Relaxed structures from a DFT study of the reaction H* + H* → H2(g) (recombinative desorption) at neighbouring atoms of two dimers in one row (Ge-H and Ge-H) on otherwise clean Ge(001)-2×1, strained by −3.0% in its plane

They can include metastable forms and reference structures, such as a clean host or a free molecule. Learned potentials proposed many of the starting structures, and made any amorphous part.

A slab (Ge112H34), relaxed in r2SCAN+rVV10 with the first 64 atoms held:
146
Lattice="15.5209 0 0 0 15.5209 0 0 0 22.5" pbc="T T F"
H 1.94 0.792 6
H 5.82 0.792 6
H 9.701 0.792 6
H 13.581 0.792 6
H 1.94 3.088 6
H 5.82 3.088 6
H 9.701 3.088 6
H 13.581 3.088 6
H 1.94 4.672 6
H 5.82 4.672 6
H 9.701 4.672 6
H 13.581 4.672 6
H 1.94 6.968 6
H 5.82 6.968 6
H 9.701 6.968 6
H 13.581 6.968 6
H 1.94 8.552 6
H 5.82 8.552 6
H 9.701 8.552 6
H 13.581 8.552 6
H 1.94 10.849 6
H 5.82 10.849 6
H 9.701 10.849 6
H 13.581 10.849 6
H 1.94 12.433 6
H 5.82 12.433 6
H 9.701 12.433 6
H 13.581 12.433 6
H 1.94 14.729 6
H 5.82 14.729 6
H 9.701 14.729 6
H 13.581 14.729 6
Ge 1.94 1.94 7.026
Ge 5.82 1.94 7.026
Ge 9.701 1.94 7.026
Ge 13.581 1.94 7.026
Ge 1.94 5.82 7.026
Ge 5.82 5.82 7.026
Ge 9.701 5.82 7.026
Ge 13.581 5.82 7.026
Ge 1.94 9.701 7.026
Ge 5.82 9.701 7.026
Ge 9.701 9.701 7.026
Ge 13.581 9.701 7.026
Ge 1.94 13.581 7.026
Ge 5.82 13.581 7.026
Ge 9.701 13.581 7.026
Ge 13.581 13.581 7.026
Ge 0 1.94 8.47
Ge 3.88 1.94 8.47
Ge 7.76 1.94 8.47
Ge 11.641 1.94 8.47
Ge 0 5.82 8.47
Ge 3.88 5.82 8.47
Ge 7.76 5.82 8.47
Ge 11.641 5.82 8.47
Ge 0 9.701 8.47
Ge 3.88 9.701 8.47
Ge 7.76 9.701 8.47
Ge 11.641 9.701 8.47
Ge 0 13.581 8.47
Ge 3.88 13.581 8.47
Ge 7.76 13.581 8.47
Ge 11.641 13.581 8.47
Ge 7.709 0.001 9.917
Ge 11.655 0 9.907
Ge 3.931 3.88 9.914
Ge 7.746 3.881 9.903
Ge 11.69 3.879 9.92
Ge 15.497 3.885 9.914
Ge 3.898 7.761 9.912
Ge 7.71 7.763 9.903
Ge 11.66 7.758 9.909
Ge 15.469 7.761 9.914
Ge 3.942 11.641 9.918
Ge 7.747 11.641 9.902
Ge 11.692 11.638 9.915
Ge 15.51 11.638 9.912
Ge 3.902 15.519 9.912
Ge 15.467 15.519 9.919
Ge 1.955 3.884 11.275
Ge 9.714 3.902 11.279
Ge 1.922 7.761 11.278
Ge 9.68 7.779 11.257
Ge 1.966 11.641 11.278
Ge 9.717 11.63 11.269
Ge 1.924 15.517 11.277
Ge 9.688 15.509 11.279
Ge 5.851 3.876 11.429
Ge 13.597 3.9 11.447
Ge 5.805 7.771 11.431
Ge 13.56 7.766 11.433
Ge 5.857 11.638 11.44
Ge 13.606 11.632 11.432
Ge 5.801 15.506 11.447
Ge 13.545 15.518 11.436
Ge 1.938 1.941 12.692
Ge 9.701 1.944 12.683
Ge 1.939 5.821 12.706
Ge 9.728 5.846 12.677
Ge 1.946 9.701 12.704
Ge 9.72 9.698 12.682
Ge 1.94 13.581 12.707
Ge 9.671 13.569 12.687
Ge 5.82 1.939 12.926
Ge 13.581 1.942 12.931
Ge 5.814 5.824 12.91
Ge 5.851 9.699 12.943
Ge 13.565 13.569 12.933
Ge 13.547 5.838 12.965
Ge 13.552 9.698 12.958
Ge 5.846 13.571 12.953
Ge 0.074 1.805 14.307
Ge 7.837 1.771 14.302
Ge 3.804 2.071 14.301
Ge 11.561 2.112 14.292
Ge 3.815 5.68 14.309
Ge 7.849 5.89 14.253
Ge 0.062 5.969 14.311
Ge 11.512 5.993 14.303
Ge 0.066 9.561 14.304
Ge 7.901 9.696 14.269
Ge 11.519 9.684 14.288
Ge 3.824 9.835 14.305
Ge 11.537 13.346 14.274
Ge 3.82 13.429 14.312
Ge 7.876 13.597 14.319
Ge 0.061 13.714 14.308
Ge 8.809 3.846 15.139
Ge 0.979 3.889 15.124
Ge 2.907 7.761 15.127
Ge 0.979 11.636 15.127
Ge 2.901 15.508 15.122
Ge 10.578 15.491 15.103
Ge 8.615 7.775 15.634
Ge 8.577 11.631 15.617
Ge 3.348 3.874 15.976
Ge 11.143 3.98 15.974
Ge 0.54 7.765 15.984
Ge 3.346 11.632 15.983
Ge 0.532 15.518 15.977
Ge 8.257 15.471 15.974
Ge 11.117 7.809 16.053
Ge 11.081 11.56 16.053
H 7.777 7.748 16.93
H 7.779 11.599 16.938

A slab (Ge112H34), relaxed in r2SCAN+rVV10 with the first 64 atoms held:
146
Lattice="15.5209 0 0 0 15.5209 0 0 0 25" pbc="T T F"
H 1.94 0.792 6
H 5.82 0.792 6
H 9.701 0.792 6
H 13.581 0.792 6
H 1.94 3.088 6
H 5.82 3.088 6
H 9.701 3.088 6
H 13.581 3.088 6
H 1.94 4.672 6
H 5.82 4.672 6
H 9.701 4.672 6
H 13.581 4.672 6
H 1.94 6.968 6
H 5.82 6.968 6
H 9.701 6.968 6
H 13.581 6.968 6
H 1.94 8.552 6
H 5.82 8.552 6
H 9.701 8.552 6
H 13.581 8.552 6
H 1.94 10.849 6
H 5.82 10.849 6
H 9.701 10.849 6
H 13.581 10.849 6
H 1.94 12.433 6
H 5.82 12.433 6
H 9.701 12.433 6
H 13.581 12.433 6
H 1.94 14.729 6
H 5.82 14.729 6
H 9.701 14.729 6
H 13.581 14.729 6
Ge 1.94 1.94 7.026
Ge 5.82 1.94 7.026
Ge 9.701 1.94 7.026
Ge 13.581 1.94 7.026
Ge 1.94 5.82 7.026
Ge 5.82 5.82 7.026
Ge 9.701 5.82 7.026
Ge 13.581 5.82 7.026
Ge 1.94 9.701 7.026
Ge 5.82 9.701 7.026
Ge 9.701 9.701 7.026
Ge 13.581 9.701 7.026
Ge 1.94 13.581 7.026
Ge 5.82 13.581 7.026
Ge 9.701 13.581 7.026
Ge 13.581 13.581 7.026
Ge 0 1.94 8.47
Ge 3.88 1.94 8.47
Ge 7.76 1.94 8.47
Ge 11.641 1.94 8.47
Ge 0 5.82 8.47
Ge 3.88 5.82 8.47
Ge 7.76 5.82 8.47
Ge 11.641 5.82 8.47
Ge 0 9.701 8.47
Ge 3.88 9.701 8.47
Ge 7.76 9.701 8.47
Ge 11.641 9.701 8.47
Ge 0 13.581 8.47
Ge 3.88 13.581 8.47
Ge 7.76 13.581 8.47
Ge 11.641 13.581 8.47
Ge 7.709 0 9.917
Ge 11.655 0 9.907
Ge 3.932 3.88 9.914
Ge 7.747 3.88 9.903
Ge 11.69 3.88 9.919
Ge 15.498 3.885 9.914
Ge 3.898 7.761 9.912
Ge 7.71 7.762 9.902
Ge 11.66 7.758 9.91
Ge 15.47 7.761 9.914
Ge 3.942 11.641 9.918
Ge 7.748 11.641 9.903
Ge 11.692 11.638 9.915
Ge 15.51 11.638 9.912
Ge 3.902 15.519 9.912
Ge 15.467 15.519 9.919
Ge 1.956 3.886 11.275
Ge 9.715 3.902 11.279
Ge 1.922 7.762 11.279
Ge 9.68 7.78 11.255
Ge 1.966 11.643 11.277
Ge 9.717 11.631 11.269
Ge 1.924 15.518 11.277
Ge 9.687 15.509 11.279
Ge 5.852 3.875 11.429
Ge 13.597 3.899 11.446
Ge 5.805 7.771 11.431
Ge 13.561 7.765 11.432
Ge 5.857 11.637 11.441
Ge 13.606 11.631 11.432
Ge 5.801 15.506 11.447
Ge 13.545 15.517 11.435
Ge 1.938 1.944 12.691
Ge 9.702 1.945 12.682
Ge 1.938 5.822 12.708
Ge 9.728 5.847 12.676
Ge 1.945 9.704 12.703
Ge 9.718 9.698 12.682
Ge 1.94 13.582 12.709
Ge 9.671 13.569 12.688
Ge 5.82 1.939 12.926
Ge 13.581 1.942 12.93
Ge 5.814 5.823 12.909
Ge 5.85 9.698 12.943
Ge 13.565 13.568 12.933
Ge 13.548 5.837 12.964
Ge 13.551 9.697 12.958
Ge 5.846 13.571 12.952
Ge 0.074 1.805 14.305
Ge 7.839 1.773 14.301
Ge 3.803 2.068 14.3
Ge 11.561 2.11 14.292
Ge 3.817 5.676 14.311
Ge 7.849 5.891 14.253
Ge 0.061 5.968 14.312
Ge 11.513 5.991 14.301
Ge 0.065 9.56 14.304
Ge 7.9 9.695 14.27
Ge 11.518 9.672 14.286
Ge 3.822 9.832 14.303
Ge 11.537 13.343 14.274
Ge 3.821 13.425 14.313
Ge 7.875 13.598 14.319
Ge 0.061 13.712 14.309
Ge 8.81 3.848 15.138
Ge 0.977 3.888 15.127
Ge 2.907 7.757 15.126
Ge 0.978 11.634 15.129
Ge 2.901 15.505 15.12
Ge 10.58 15.487 15.101
Ge 8.614 7.774 15.634
Ge 8.574 11.632 15.615
Ge 3.347 3.87 15.977
Ge 11.145 3.98 15.974
Ge 0.541 7.765 15.983
Ge 3.347 11.628 15.984
Ge 0.532 15.519 15.977
Ge 8.26 15.472 15.971
Ge 11.116 7.805 16.055
Ge 11.077 11.556 16.051
H 7.775 7.747 16.929
H 7.777 11.599 16.936

A slab (Ge112H36), relaxed in r2SCAN+rVV10 with the first 64 atoms held:
148
Lattice="15.5209 0 0 0 15.5209 0 0 0 25" pbc="T T F"
H 1.94 0.792 6
H 5.82 0.792 6
H 9.701 0.792 6
H 13.581 0.792 6
H 1.94 3.088 6
H 5.82 3.088 6
H 9.701 3.088 6
H 13.581 3.088 6
H 1.94 4.672 6
H 5.82 4.672 6
H 9.701 4.672 6
H 13.581 4.672 6
H 1.94 6.968 6
H 5.82 6.968 6
H 9.701 6.968 6
H 13.581 6.968 6
H 1.94 8.552 6
H 5.82 8.552 6
H 9.701 8.552 6
H 13.581 8.552 6
H 1.94 10.849 6
H 5.82 10.849 6
H 9.701 10.849 6
H 13.581 10.849 6
H 1.94 12.433 6
H 5.82 12.433 6
H 9.701 12.433 6
H 13.581 12.433 6
H 1.94 14.729 6
H 5.82 14.729 6
H 9.701 14.729 6
H 13.581 14.729 6
Ge 1.94 1.94 7.026
Ge 5.82 1.94 7.026
Ge 9.701 1.94 7.026
Ge 13.581 1.94 7.026
Ge 1.94 5.82 7.026
Ge 5.82 5.82 7.026
Ge 9.701 5.82 7.026
Ge 13.581 5.82 7.026
Ge 1.94 9.701 7.026
Ge 5.82 9.701 7.026
Ge 9.701 9.701 7.026
Ge 13.581 9.701 7.026
Ge 1.94 13.581 7.026
Ge 5.82 13.581 7.026
Ge 9.701 13.581 7.026
Ge 13.581 13.581 7.026
Ge 0 1.94 8.47
Ge 3.88 1.94 8.47
Ge 7.76 1.94 8.47
Ge 11.641 1.94 8.47
Ge 0 5.82 8.47
Ge 3.88 5.82 8.47
Ge 7.76 5.82 8.47
Ge 11.641 5.82 8.47
Ge 0 9.701 8.47
Ge 3.88 9.701 8.47
Ge 7.76 9.701 8.47
Ge 11.641 9.701 8.47
Ge 0 13.581 8.47
Ge 3.88 13.581 8.47
Ge 7.76 13.581 8.47
Ge 11.641 13.581 8.47
Ge 3.902 -0.001 9.91
Ge 7.709 0.002 9.916
Ge 11.654 0.002 9.904
Ge 15.469 0.001 9.912
Ge 3.932 3.879 9.912
Ge 7.747 3.878 9.904
Ge 11.692 3.878 9.916
Ge 15.499 3.881 9.909
Ge 3.896 7.76 9.908
Ge 7.716 7.76 9.911
Ge 11.66 7.759 9.905
Ge 15.466 7.76 9.914
Ge 3.936 11.642 9.914
Ge 7.741 11.642 9.905
Ge 11.685 11.641 9.911
Ge 15.506 11.641 9.908
Ge 1.924 0.001 11.272
Ge 1.956 3.883 11.272
Ge 9.715 3.884 11.279
Ge 1.921 7.761 11.275
Ge 9.689 7.765 11.272
Ge 1.96 11.645 11.276
Ge 9.712 11.637 11.272
Ge 9.686 15.517 11.278
Ge 13.553 0.009 11.425
Ge 5.848 3.87 11.425
Ge 13.604 3.887 11.442
Ge 5.801 7.764 11.426
Ge 13.555 7.754 11.436
Ge 5.847 11.646 11.436
Ge 13.6 11.636 11.426
Ge 5.798 15.513 11.442
Ge 1.94 1.942 12.693
Ge 9.701 1.94 12.704
Ge 1.941 5.82 12.701
Ge 9.737 5.821 12.682
Ge 1.94 9.703 12.698
Ge 9.701 9.701 12.678
Ge 1.941 13.585 12.703
Ge 9.665 13.581 12.682
Ge 5.82 1.938 12.923
Ge 13.581 1.941 12.922
Ge 5.806 5.816 12.896
Ge 13.566 5.82 12.936
Ge 5.815 9.698 12.914
Ge 13.587 9.702 12.914
Ge 5.836 13.58 12.936
Ge 13.597 13.584 12.896
Ge 7.838 5.837 14.238
Ge 7.855 9.698 14.243
Ge 11.547 9.702 14.243
Ge 11.565 13.562 14.239
Ge 0.071 1.803 14.302
Ge 7.827 1.785 14.317
Ge 3.808 2.071 14.301
Ge 11.574 2.092 14.315
Ge 3.816 5.677 14.307
Ge 11.541 5.722 14.302
Ge 0.065 5.957 14.304
Ge 0.067 9.559 14.305
Ge 3.812 9.838 14.303
Ge 3.817 13.44 14.306
Ge 0.066 13.72 14.306
Ge 7.861 13.677 14.302
Ge 0.982 3.882 15.122
Ge 2.906 7.757 15.119
Ge 0.975 11.639 15.12
Ge 2.897 15.514 15.124
Ge 10.61 0.051 15.156
Ge 8.793 3.826 15.156
Ge 10.979 7.735 15.53
Ge 8.423 11.664 15.531
Ge 8.498 7.762 15.55
Ge 10.904 11.637 15.551
Ge 0.525 0.003 15.975
Ge 3.355 3.872 15.974
Ge 11.162 3.908 15.975
Ge 0.538 7.756 15.973
Ge 3.343 11.639 15.974
Ge 8.24 15.49 15.975
H 7.897 7.742 16.964
H 11.521 7.774 16.968
H 7.878 11.626 16.968
H 11.51 11.658 16.962

A slab (Ge112H34), relaxed in r2SCAN+rVV10 with the first 64 atoms held:
146
Lattice="15.5209 0 0 0 15.5209 0 0 0 25" pbc="T T F"
H 1.94 0.792 6
H 5.82 0.792 6
H 9.701 0.792 6
H 13.581 0.792 6
H 1.94 3.088 6
H 5.82 3.088 6
H 9.701 3.088 6
H 13.581 3.088 6
H 1.94 4.672 6
H 5.82 4.672 6
H 9.701 4.672 6
H 13.581 4.672 6
H 1.94 6.968 6
H 5.82 6.968 6
H 9.701 6.968 6
H 13.581 6.968 6
H 1.94 8.552 6
H 5.82 8.552 6
H 9.701 8.552 6
H 13.581 8.552 6
H 1.94 10.849 6
H 5.82 10.849 6
H 9.701 10.849 6
H 13.581 10.849 6
H 1.94 12.433 6
H 5.82 12.433 6
H 9.701 12.433 6
H 13.581 12.433 6
H 1.94 14.729 6
H 5.82 14.729 6
H 9.701 14.729 6
H 13.581 14.729 6
Ge 1.94 1.94 7.026
Ge 5.82 1.94 7.026
Ge 9.701 1.94 7.026
Ge 13.581 1.94 7.026
Ge 1.94 5.82 7.026
Ge 5.82 5.82 7.026
Ge 9.701 5.82 7.026
Ge 13.581 5.82 7.026
Ge 1.94 9.701 7.026
Ge 5.82 9.701 7.026
Ge 9.701 9.701 7.026
Ge 13.581 9.701 7.026
Ge 1.94 13.581 7.026
Ge 5.82 13.581 7.026
Ge 9.701 13.581 7.026
Ge 13.581 13.581 7.026
Ge 0 1.94 8.47
Ge 3.88 1.94 8.47
Ge 7.76 1.94 8.47
Ge 11.641 1.94 8.47
Ge 0 5.82 8.47
Ge 3.88 5.82 8.47
Ge 7.76 5.82 8.47
Ge 11.641 5.82 8.47
Ge 0 9.701 8.47
Ge 3.88 9.701 8.47
Ge 7.76 9.701 8.47
Ge 11.641 9.701 8.47
Ge 0 13.581 8.47
Ge 3.88 13.581 8.47
Ge 7.76 13.581 8.47
Ge 11.641 13.581 8.47
Ge 3.901 -0.001 9.908
Ge 7.706 0.001 9.915
Ge 11.655 0.002 9.904
Ge 15.47 0.001 9.911
Ge 3.93 3.878 9.91
Ge 7.744 3.879 9.903
Ge 11.692 3.879 9.915
Ge 15.501 3.881 9.907
Ge 3.897 7.76 9.907
Ge 7.719 7.762 9.917
Ge 11.659 7.761 9.908
Ge 15.466 7.759 9.914
Ge 3.937 11.642 9.914
Ge 7.744 11.641 9.91
Ge 11.685 11.64 9.914
Ge 15.506 11.641 9.907
Ge 1.924 0.001 11.272
Ge 1.956 3.884 11.273
Ge 9.713 3.886 11.274
Ge 1.921 7.76 11.274
Ge 9.695 7.772 11.288
Ge 1.96 11.645 11.274
Ge 9.717 11.638 11.285
Ge 9.685 15.519 11.273
Ge 13.554 0.008 11.422
Ge 5.844 3.869 11.423
Ge 13.606 3.883 11.437
Ge 5.799 7.762 11.428
Ge 13.555 7.752 11.436
Ge 5.845 11.646 11.437
Ge 13.603 11.637 11.425
Ge 5.794 15.514 11.439
Ge 1.938 1.942 12.693
Ge 9.699 1.943 12.695
Ge 1.94 5.821 12.702
Ge 9.728 5.824 12.689
Ge 1.937 9.703 12.695
Ge 9.676 9.708 12.71
Ge 1.94 13.584 12.701
Ge 9.659 13.584 12.688
Ge 5.818 1.939 12.921
Ge 13.581 1.938 12.918
Ge 5.8 5.811 12.896
Ge 13.567 5.815 12.931
Ge 5.804 9.697 12.915
Ge 13.587 9.702 12.912
Ge 5.832 13.582 12.935
Ge 13.597 13.585 12.895
Ge 7.825 5.834 14.246
Ge 11.574 13.54 14.245
Ge 0.069 1.8 14.301
Ge 7.826 1.782 14.309
Ge 3.806 2.072 14.3
Ge 11.571 2.078 14.302
Ge 3.812 5.674 14.309
Ge 11.551 5.702 14.301
Ge 0.062 5.955 14.301
Ge 0.067 9.557 14.301
Ge 7.822 9.7 14.27
Ge 11.565 9.699 14.263
Ge 3.803 9.835 14.302
Ge 3.816 13.436 14.305
Ge 0.066 13.719 14.305
Ge 7.851 13.684 14.302
Ge 10.614 0.034 15.14
Ge 8.798 3.823 15.145
Ge 0.975 3.879 15.122
Ge 2.901 7.754 15.121
Ge 0.971 11.637 15.119
Ge 2.899 15.512 15.119
Ge 10.994 7.722 15.543
Ge 8.41 11.673 15.536
Ge 8.496 7.759 15.555
Ge 10.918 11.632 15.597
Ge 0.53 0.001 15.974
Ge 3.345 3.87 15.976
Ge 11.165 3.888 15.967
Ge 0.53 7.754 15.972
Ge 3.339 11.637 15.974
Ge 8.249 15.495 15.975
H 7.887 7.727 16.965
H 7.85 11.652 16.967
